Relaxed structures from a DFT study of GeH4 adsorbed on bare W(110)

They can include metastable forms and reference structures, such as a clean host or a free molecule. Learned potentials proposed many of the starting structures, and made any amorphous part.

A slab (GeH4W64), relaxed in r2SCAN+rVV10 with the first 32 atoms held:
69
Lattice="10.9511 0 0 -3.6504 10.3248 0 0 0 24" pbc="T T F"
W 0.913 1.291 5
W 3.65 1.291 5
W 6.388 1.291 5
W 9.126 1.291 5
W 0 3.872 5
W 2.738 3.872 5
W 5.476 3.872 5
W 8.213 3.872 5
W -0.913 6.453 5
W 1.825 6.453 5
W 4.563 6.453 5
W 7.301 6.453 5
W -1.825 9.034 5
W 0.913 9.034 5
W 3.65 9.034 5
W 6.388 9.034 5
W 0 0 7.235
W 2.738 0 7.235
W 5.476 0 7.235
W 8.213 0 7.235
W -0.913 2.581 7.235
W 1.825 2.581 7.235
W 4.563 2.581 7.235
W 7.301 2.581 7.235
W -1.825 5.162 7.235
W 0.913 5.162 7.235
W 3.65 5.162 7.235
W 6.388 5.162 7.235
W -2.738 7.744 7.235
W 0 7.744 7.235
W 2.738 7.744 7.235
W 5.476 7.744 7.235
W 0.906 1.295 9.474
W 3.653 1.283 9.479
W 6.385 1.293 9.47
W 9.12 1.302 9.477
W -0.013 3.873 9.477
W 2.725 3.853 9.452
W 5.468 3.874 9.489
W 8.199 3.882 9.482
W 1.829 6.448 9.486
W -0.917 6.455 9.47
W 4.558 6.456 9.484
W 7.296 6.459 9.489
W -1.818 9.034 9.479
W 0.926 9.024 9.487
W 3.656 9.032 9.486
W 6.401 9.052 9.452
W 2.725 0.008 11.633
W 8.191 0.025 11.632
W 10.94 0.027 11.639
W 1.795 2.582 11.639
W 7.267 2.596 11.639
W 10.026 2.59 11.641
W 0.881 5.175 11.632
W 9.101 5.189 11.639
W 4.568 2.546 11.65
W 3.594 5.107 11.679
W 6.384 5.165 11.7
W 0.004 7.745 11.665
W 2.765 7.724 11.731
W -2.703 7.75 11.65
W 5.509 7.814 11.679
W 1.825 10.32 11.665
H 3.267 3.454 12.742
H 6.958 8.673 12.742
H 1.451 8.653 12.777
Ge 4.505 6.493 13.556
H 4.589 6.436 15.079

A slab (GeH4W64), relaxed in r2SCAN+rVV10 with the first 32 atoms held:
69
Lattice="10.9511 0 0 -3.6504 10.3248 0 0 0 24" pbc="T T F"
W 0.913 1.291 5
W 3.65 1.291 5
W 6.388 1.291 5
W 9.126 1.291 5
W 0 3.872 5
W 2.738 3.872 5
W 5.476 3.872 5
W 8.213 3.872 5
W -0.913 6.453 5
W 1.825 6.453 5
W 4.563 6.453 5
W 7.301 6.453 5
W -1.825 9.034 5
W 0.913 9.034 5
W 3.65 9.034 5
W 6.388 9.034 5
W 0 0 7.235
W 2.738 0 7.235
W 5.476 0 7.235
W 8.213 0 7.235
W -0.913 2.581 7.235
W 1.825 2.581 7.235
W 4.563 2.581 7.235
W 7.301 2.581 7.235
W -1.825 5.162 7.235
W 0.913 5.162 7.235
W 3.65 5.162 7.235
W 6.388 5.162 7.235
W -2.738 7.744 7.235
W 0 7.744 7.235
W 2.738 7.744 7.235
W 5.476 7.744 7.235
W 0.898 1.301 9.482
W 3.638 1.292 9.477
W 6.376 1.272 9.452
W 9.119 1.293 9.489
W -0.005 3.878 9.489
W 2.734 3.874 9.47
W 5.48 3.867 9.487
W 8.209 3.875 9.485
W 4.577 6.443 9.487
W -0.899 6.471 9.451
W 1.833 6.452 9.478
W 7.307 6.451 9.486
W -1.83 9.046 9.477
W 0.906 9.039 9.474
W 3.654 9.027 9.479
W 6.385 9.037 9.47
W 2.726 0.009 11.641
W 5.446 0 11.639
W 10.919 0.015 11.639
W 1.801 2.607 11.639
W 4.532 2.594 11.632
W -0.01 7.771 11.639
W 2.726 7.752 11.633
W 8.191 7.769 11.632
W 7.245 2.525 11.679
W 10.035 2.584 11.7
W 6.416 5.143 11.731
W -1.791 5.233 11.679
W 0.948 5.169 11.65
W 3.655 5.163 11.665
W 5.477 7.739 11.665
W 4.569 10.29 11.65
H 6.919 0.874 12.742
H -0.343 6.092 12.742
H 5.103 6.072 12.776
Ge 8.161 3.909 13.556
H 8.244 3.851 15.079

A slab (GeH4W64), relaxed in r2SCAN+rVV10 with the first 32 atoms held:
69
Lattice="10.9511 0 0 -3.6504 10.3248 0 0 0 24" pbc="T T F"
W 0.913 1.291 5
W 3.65 1.291 5
W 6.388 1.291 5
W 9.126 1.291 5
W 0 3.872 5
W 2.738 3.872 5
W 5.476 3.872 5
W 8.213 3.872 5
W -0.913 6.453 5
W 1.825 6.453 5
W 4.563 6.453 5
W 7.301 6.453 5
W -1.825 9.034 5
W 0.913 9.034 5
W 3.65 9.034 5
W 6.388 9.034 5
W 0 0 7.235
W 2.738 0 7.235
W 5.476 0 7.235
W 8.213 0 7.235
W -0.913 2.581 7.235
W 1.825 2.581 7.235
W 4.563 2.581 7.235
W 7.301 2.581 7.235
W -1.825 5.162 7.235
W 0.913 5.162 7.235
W 3.65 5.162 7.235
W 6.388 5.162 7.235
W -2.738 7.744 7.235
W 0 7.744 7.235
W 2.738 7.744 7.235
W 5.476 7.744 7.235
W -1.815 9.054 9.449
W 0.911 1.299 9.472
W 3.656 1.288 9.475
W 6.392 1.278 9.48
W 9.127 1.289 9.472
W -0.015 3.885 9.489
W 2.727 3.878 9.481
W 5.46 3.854 9.453
W 8.2 3.872 9.478
W 4.568 6.446 9.489
W 7.307 6.444 9.486
W -0.914 6.456 9.492
W 1.834 6.452 9.468
W 0.923 9.034 9.477
W 3.665 9.026 9.482
W 6.394 9.031 9.488
W 2.759 0.006 11.637
W 10.936 0.024 11.648
W 1.807 2.58 11.631
W 4.569 2.557 11.637
W 7.331 2.562 11.627
W 10.035 2.568 11.63
W 3.606 5.16 11.649
W 2.765 7.718 11.637
W 0.033 7.76 11.62
W 1.833 10.321 11.642
W 4.586 10.3 11.642
W 0.879 5.148 11.692
W 6.363 5.099 11.68
W 5.483 7.737 11.701
W -2.68 7.815 11.675
W -1.825 5.188 11.764
H 4.905 4.237 12.736
H -2.368 9.457 12.749
H -0.451 5.172 13.042
Ge 7.372 6.414 13.557
H 7.289 6.515 15.077

A slab (GeH4W64), relaxed in r2SCAN+rVV10 with the first 32 atoms held:
69
Lattice="10.9511 0 0 -3.6504 10.3248 0 0 0 24" pbc="T T F"
W 0.913 1.291 5
W 3.65 1.291 5
W 6.388 1.291 5
W 9.126 1.291 5
W 0 3.872 5
W 2.738 3.872 5
W 5.476 3.872 5
W 8.213 3.872 5
W -0.913 6.453 5
W 1.825 6.453 5
W 4.563 6.453 5
W 7.301 6.453 5
W -1.825 9.034 5
W 0.913 9.034 5
W 3.65 9.034 5
W 6.388 9.034 5
W 0 0 7.235
W 2.738 0 7.235
W 5.476 0 7.235
W 8.213 0 7.235
W -0.913 2.581 7.235
W 1.825 2.581 7.235
W 4.563 2.581 7.235
W 7.301 2.581 7.235
W -1.825 5.162 7.235
W 0.913 5.162 7.235
W 3.65 5.162 7.235
W 6.388 5.162 7.235
W -2.738 7.744 7.235
W 0 7.744 7.235
W 2.738 7.744 7.235
W 5.476 7.744 7.235
W 0.899 1.27 9.455
W 3.645 1.297 9.49
W 6.376 1.3 9.474
W 9.117 1.291 9.478
W 0.002 3.866 9.489
W 2.737 3.873 9.489
W 5.469 3.879 9.494
W 8.213 3.876 9.47
W -0.898 6.442 9.48
W 1.835 6.445 9.492
W 4.577 6.471 9.463
W 7.319 6.453 9.473
W -1.82 9.026 9.477
W 0.911 9.034 9.469
W 3.644 9.041 9.474
W 6.393 9.031 9.473
W 5.473 0.001 11.639
W 8.196 0.013 11.634
W 7.268 2.576 11.634
W 10.001 2.581 11.645
W -1.807 5.144 11.642
W -2.731 7.731 11.635
W 0.024 7.722 11.64
W 2.725 7.777 11.647
W 5.499 7.785 11.628
W -3.642 10.301 11.639
W -0.89 10.293 11.637
W 1.787 2.52 11.685
W 4.535 2.552 11.701
W 6.423 5.135 11.667
W 0.92 5.163 11.709
W 3.735 5.226 11.735
H 0.337 1.627 12.729
H 3.993 6.971 12.767
H 5.097 5.173 13.004
Ge 2.655 3.873 13.568
H 2.734 3.911 15.091

A slab (GeH4W64), relaxed in r2SCAN+rVV10 with the first 32 atoms held:
69
Lattice="10.9511 0 0 -3.6504 10.3248 0 0 0 24" pbc="T T F"
W 0.913 1.291 5
W 3.65 1.291 5
W 6.388 1.291 5
W 9.126 1.291 5
W 0 3.872 5
W 2.738 3.872 5
W 5.476 3.872 5
W 8.213 3.872 5
W -0.913 6.453 5
W 1.825 6.453 5
W 4.563 6.453 5
W 7.301 6.453 5
W -1.825 9.034 5
W 0.913 9.034 5
W 3.65 9.034 5
W 6.388 9.034 5
W 0 0 7.235
W 2.738 0 7.235
W 5.476 0 7.235
W 8.213 0 7.235
W -0.913 2.581 7.235
W 1.825 2.581 7.235
W 4.563 2.581 7.235
W 7.301 2.581 7.235
W -1.825 5.162 7.235
W 0.913 5.162 7.235
W 3.65 5.162 7.235
W 6.388 5.162 7.235
W -2.738 7.744 7.235
W 0 7.744 7.235
W 2.738 7.744 7.235
W 5.476 7.744 7.235
W 1.815 6.434 9.449
W 0.923 1.284 9.481
W 3.665 1.277 9.489
W 6.402 1.291 9.478
W 9.141 1.308 9.453
W -0.006 3.875 9.474
W 2.739 3.864 9.472
W 5.474 3.873 9.472
W 8.21 3.885 9.48
W -0.923 6.454 9.477
W 4.557 6.457 9.488
W 7.286 6.461 9.482
W -1.834 9.036 9.468
W 0.914 9.032 9.492
W 3.645 9.044 9.486
W 6.383 9.042 9.49
W 0.044 0.004 11.649
W -0.92 2.606 11.638
W 1.842 2.584 11.631
W 4.566 2.595 11.63
W 7.271 2.602 11.627
W 3.664 5.139 11.648
W 0.89 5.158 11.636
W 6.364 5.187 11.642
W 9.117 5.167 11.642
W -0.033 7.729 11.62
W 8.187 7.769 11.637
W 2.771 0.015 11.692
W 8.238 0.065 11.681
W 2.679 7.674 11.676
W 5.469 7.75 11.701
W 1.825 10.299 11.764
H 9.697 0.927 12.736
H 2.367 6.033 12.748
H 4.105 0.024 13.042
Ge 3.58 9.074 13.558
H 3.664 8.975 15.078

A slab (GeH4W64), relaxed in r2SCAN+rVV10 with the first 32 atoms held:
69
Lattice="10.9511 0 0 -3.6504 10.3248 0 0 0 24" pbc="T T F"
W 0.913 1.291 5
W 3.65 1.291 5
W 6.388 1.291 5
W 9.126 1.291 5
W 0 3.872 5
W 2.738 3.872 5
W 5.476 3.872 5
W 8.213 3.872 5
W -0.913 6.453 5
W 1.825 6.453 5
W 4.563 6.453 5
W 7.301 6.453 5
W -1.825 9.034 5
W 0.913 9.034 5
W 3.65 9.034 5
W 6.388 9.034 5
W 0 0 7.235
W 2.738 0 7.235
W 5.476 0 7.235
W 8.213 0 7.235
W -0.913 2.581 7.235
W 1.825 2.581 7.235
W 4.563 2.581 7.235
W 7.301 2.581 7.235
W -1.825 5.162 7.235
W 0.913 5.162 7.235
W 3.65 5.162 7.235
W 6.388 5.162 7.235
W -2.738 7.744 7.235
W 0 7.744 7.235
W 2.738 7.744 7.235
W 5.476 7.744 7.235
W 0.908 1.297 9.489
W 3.647 1.292 9.47
W 6.392 1.285 9.486
W 9.121 1.294 9.484
W 0.013 3.89 9.452
W 2.745 3.871 9.479
W 5.489 3.862 9.487
W 8.219 3.87 9.486
W 4.566 6.446 9.479
W -0.918 6.465 9.477
W 1.819 6.458 9.474
W 7.298 6.456 9.47
W -1.839 9.044 9.482
W 0.9 9.035 9.477
W 3.638 9.016 9.452
W 6.381 9.037 9.489
W 2.713 0.027 11.639
W 5.444 0.013 11.631
W 0.902 5.19 11.639
W 3.638 5.171 11.633
W 9.104 5.188 11.631
W 2.708 7.744 11.639
W -0.012 7.752 11.641
W 8.18 7.758 11.639
W 10.947 0.003 11.699
W 1.86 2.588 11.65
W 4.568 2.582 11.665
W 7.328 2.562 11.731
W -0.878 2.653 11.679
W 6.389 5.157 11.665
W 5.481 7.708 11.65
W 4.507 10.269 11.679
H 0.571 3.511 12.742
H 4.181 8.617 12.742
H 6.014 3.49 12.777
Ge 9.069 1.331 13.556
H 9.152 1.272 15.078

A slab (GeH4W64), relaxed in r2SCAN+rVV10 with the first 32 atoms held:
69
Lattice="10.9511 0 0 -3.6504 10.3248 0 0 0 24" pbc="T T F"
W 0.913 1.291 5
W 3.65 1.291 5
W 6.388 1.291 5
W 9.126 1.291 5
W 0 3.872 5
W 2.738 3.872 5
W 5.476 3.872 5
W 8.213 3.872 5
W -0.913 6.453 5
W 1.825 6.453 5
W 4.563 6.453 5
W 7.301 6.453 5
W -1.825 9.034 5
W 0.913 9.034 5
W 3.65 9.034 5
W 6.388 9.034 5
W 0 0 7.235
W 2.738 0 7.235
W 5.476 0 7.235
W 8.213 0 7.235
W -0.913 2.581 7.235
W 1.825 2.581 7.235
W 4.563 2.581 7.235
W 7.301 2.581 7.235
W -1.825 5.162 7.235
W 0.913 5.162 7.235
W 3.65 5.162 7.235
W 6.388 5.162 7.235
W -2.738 7.744 7.235
W 0 7.744 7.235
W 2.738 7.744 7.235
W 5.476 7.744 7.235
W 0.907 1.302 9.477
W 3.644 1.295 9.474
W 6.391 1.284 9.479
W 9.123 1.294 9.47
W -0.014 3.882 9.482
W 2.725 3.873 9.477
W 5.463 3.854 9.452
W 8.206 3.874 9.489
W 4.567 6.448 9.486
W -0.918 6.459 9.489
W 1.821 6.455 9.47
W 7.296 6.456 9.484
W 0.92 9.034 9.479
W 3.664 9.024 9.487
W 6.394 9.032 9.486
W -1.812 9.052 9.452
W 2.727 0.028 11.639
W 5.463 0.008 11.633
W 10.929 0.025 11.631
W 1.813 2.59 11.641
W 4.533 2.582 11.639
W 10.005 2.596 11.639
W 0.887 5.189 11.639
W 3.619 5.175 11.631
W 7.306 2.546 11.65
W 6.332 5.106 11.679
W 9.122 5.165 11.699
W 2.743 7.745 11.666
W 5.503 7.724 11.731
W -2.704 7.815 11.679
W 0.035 7.75 11.65
W 4.563 10.319 11.665
H 6.006 3.454 12.742
H -1.256 8.673 12.742
H 4.189 8.653 12.777
Ge 7.244 6.492 13.557
H 7.329 6.434 15.079

A slab (GeH4W64), relaxed in rev-vdW-DF2 with the first 32 atoms held:
69
Lattice="10.9873 0 0 -3.6624 10.3589 0 0 0 24.0792" pbc="T T F"
W 0.916 1.295 5.016
W 3.662 1.295 5.016
W 6.409 1.295 5.016
W 9.156 1.295 5.016
W 0 3.885 5.016
W 2.747 3.885 5.016
W 5.494 3.885 5.016
W 8.24 3.885 5.016
W -0.916 6.474 5.016
W 1.831 6.474 5.016
W 4.578 6.474 5.016
W 7.325 6.474 5.016
W -1.831 9.064 5.016
W 0.916 9.064 5.016
W 3.662 9.064 5.016
W 6.409 9.064 5.016
W 0 0 7.259
W 2.747 0 7.259
W 5.494 0 7.259
W 8.24 0 7.259
W -0.916 2.59 7.259
W 1.831 2.59 7.259
W 4.578 2.59 7.259
W 7.325 2.59 7.259
W -1.831 5.179 7.259
W 0.916 5.179 7.259
W 3.662 5.179 7.259
W 6.409 5.179 7.259
W -2.747 7.77 7.259
W 0 7.77 7.259
W 2.747 7.77 7.259
W 5.494 7.77 7.259
W 0.901 1.305 9.512
W 3.65 1.297 9.505
W 6.397 1.276 9.477
W 9.149 1.297 9.516
W -0.004 3.891 9.516
W 2.742 3.887 9.498
W 5.498 3.88 9.513
W 8.235 3.889 9.51
W -0.901 6.493 9.477
W 1.839 6.473 9.505
W 4.593 6.464 9.515
W 7.331 6.472 9.513
W -1.837 9.075 9.505
W 0.909 9.069 9.502
W 3.667 9.057 9.505
W 6.405 9.068 9.498
W 2.734 0.009 11.675
W 5.462 0 11.672
W 10.954 0.016 11.674
W 7.267 2.534 11.706
W 1.805 2.617 11.674
W 4.545 2.6 11.662
W 10.069 2.592 11.73
W 0.953 5.186 11.682
W 3.666 5.18 11.698
W -1.798 5.253 11.706
W -0.011 7.799 11.672
W 2.735 7.777 11.665
W 5.494 7.766 11.698
W 8.22 7.797 11.662
W 4.585 10.322 11.682
W 6.435 5.161 11.759
H 6.953 0.876 12.787
H -0.34 6.101 12.787
H 5.128 6.085 12.824
Ge 8.184 3.925 13.603
H 8.263 3.869 15.144

A slab (GeH4W64), relaxed in vdW-DF2 with the first 32 atoms held:
69
Lattice="11.2424 0 0 -3.7475 10.5994 0 0 0 24.6384" pbc="T T F"
W 0.937 1.325 5.133
W 3.747 1.325 5.133
W 6.558 1.325 5.133
W 9.369 1.325 5.133
W 0 3.975 5.133
W 2.811 3.975 5.133
W 5.622 3.975 5.133
W 8.431 3.975 5.133
W -0.937 6.625 5.133
W 1.873 6.625 5.133
W 4.684 6.625 5.133
W 7.495 6.625 5.133
W -1.874 9.274 5.133
W 0.937 9.274 5.133
W 3.747 9.274 5.133
W 6.558 9.274 5.133
W 0 0 7.427
W 2.811 0 7.427
W 5.622 0 7.427
W 8.431 0 7.427
W -0.937 2.65 7.427
W 1.873 2.65 7.427
W 4.684 2.65 7.427
W 7.495 2.65 7.427
W -1.874 5.299 7.427
W 0.937 5.299 7.427
W 3.747 5.299 7.427
W 6.558 5.299 7.427
W -2.811 7.95 7.427
W 0 7.95 7.427
W 2.811 7.95 7.427
W 5.622 7.95 7.427
W 0.921 1.336 9.735
W 3.734 1.327 9.728
W 6.545 1.304 9.701
W 9.359 1.328 9.742
W -0.006 3.983 9.742
W 2.805 3.979 9.721
W 5.627 3.969 9.737
W 8.425 3.979 9.742
W -0.922 6.644 9.701
W 1.882 6.623 9.729
W 4.701 6.613 9.74
W 7.502 6.622 9.737
W -1.88 9.287 9.728
W 0.929 9.28 9.728
W 3.752 9.267 9.729
W 6.552 9.278 9.721
W 2.8 0.008 11.949
W 5.584 0 11.948
W 11.206 0.019 11.948
W 1.844 2.679 11.948
W 4.646 2.659 11.931
W -0.012 7.985 11.948
W 2.794 7.962 11.936
W 8.41 7.983 11.931
W -0.931 2.646 12.001
W 7.429 2.596 11.994
W 0.981 5.303 11.954
W 3.747 5.3 11.973
W 6.588 5.279 12.033
W -1.845 5.38 11.994
W 5.621 7.95 11.973
W 4.696 10.556 11.954
H 7.137 0.878 13.058
H -0.323 6.228 13.058
H 5.264 6.215 13.094
Ge 8.385 4.008 13.929
H 8.467 3.95 15.48

A slab (GeH4W64), relaxed in RPBE with the first 32 atoms held:
69
Lattice="11.0749 0 0 -3.6916 10.4415 0 0 0 24.2712" pbc="T T F"
W 0.923 1.306 5.057
W 3.691 1.306 5.057
W 6.46 1.306 5.057
W 9.229 1.306 5.057
W 0 3.916 5.057
W 2.769 3.916 5.057
W 5.538 3.916 5.057
W 8.306 3.916 5.057
W -0.923 6.526 5.057
W 1.846 6.526 5.057
W 4.615 6.526 5.057
W 7.383 6.526 5.057
W -1.846 9.136 5.057
W 0.923 9.136 5.057
W 3.691 9.136 5.057
W 6.46 9.136 5.057
W 0 0 7.317
W 2.769 0 7.317
W 5.538 0 7.317
W 8.306 0 7.317
W -0.923 2.61 7.317
W 1.846 2.61 7.317
W 4.615 2.61 7.317
W 7.384 2.61 7.317
W -1.846 5.22 7.317
W 0.923 5.22 7.317
W 3.691 5.22 7.317
W 6.46 5.22 7.317
W -2.769 7.831 7.317
W 0 7.831 7.317
W 2.769 7.831 7.317
W 5.538 7.831 7.317
W 0.908 1.316 9.59
W 3.679 1.307 9.583
W 6.448 1.286 9.556
W 9.221 1.308 9.596
W -0.005 3.922 9.596
W 2.764 3.918 9.577
W 5.542 3.91 9.593
W 8.301 3.919 9.591
W -0.909 6.544 9.556
W 1.854 6.525 9.584
W 4.63 6.515 9.594
W 7.39 6.524 9.592
W -1.851 9.148 9.583
W 0.916 9.141 9.58
W 3.696 9.129 9.584
W 6.456 9.14 9.577
W 2.756 0.009 11.766
W 5.507 0 11.764
W 11.041 0.016 11.765
W 1.82 2.638 11.765
W 4.583 2.62 11.756
W 7.325 2.554 11.806
W 10.15 2.612 11.825
W 0.96 5.229 11.776
W 3.696 5.221 11.791
W -1.812 5.294 11.806
W 2.758 7.839 11.758
W 5.538 7.827 11.791
W -0.01 7.86 11.763
W 8.286 7.858 11.756
W 4.62 10.405 11.776
W 6.487 5.202 11.857
H 7.009 0.88 12.876
H 5.171 6.133 12.912
H -0.339 6.15 12.876
Ge 8.249 3.956 13.715
H 8.33 3.899 15.259
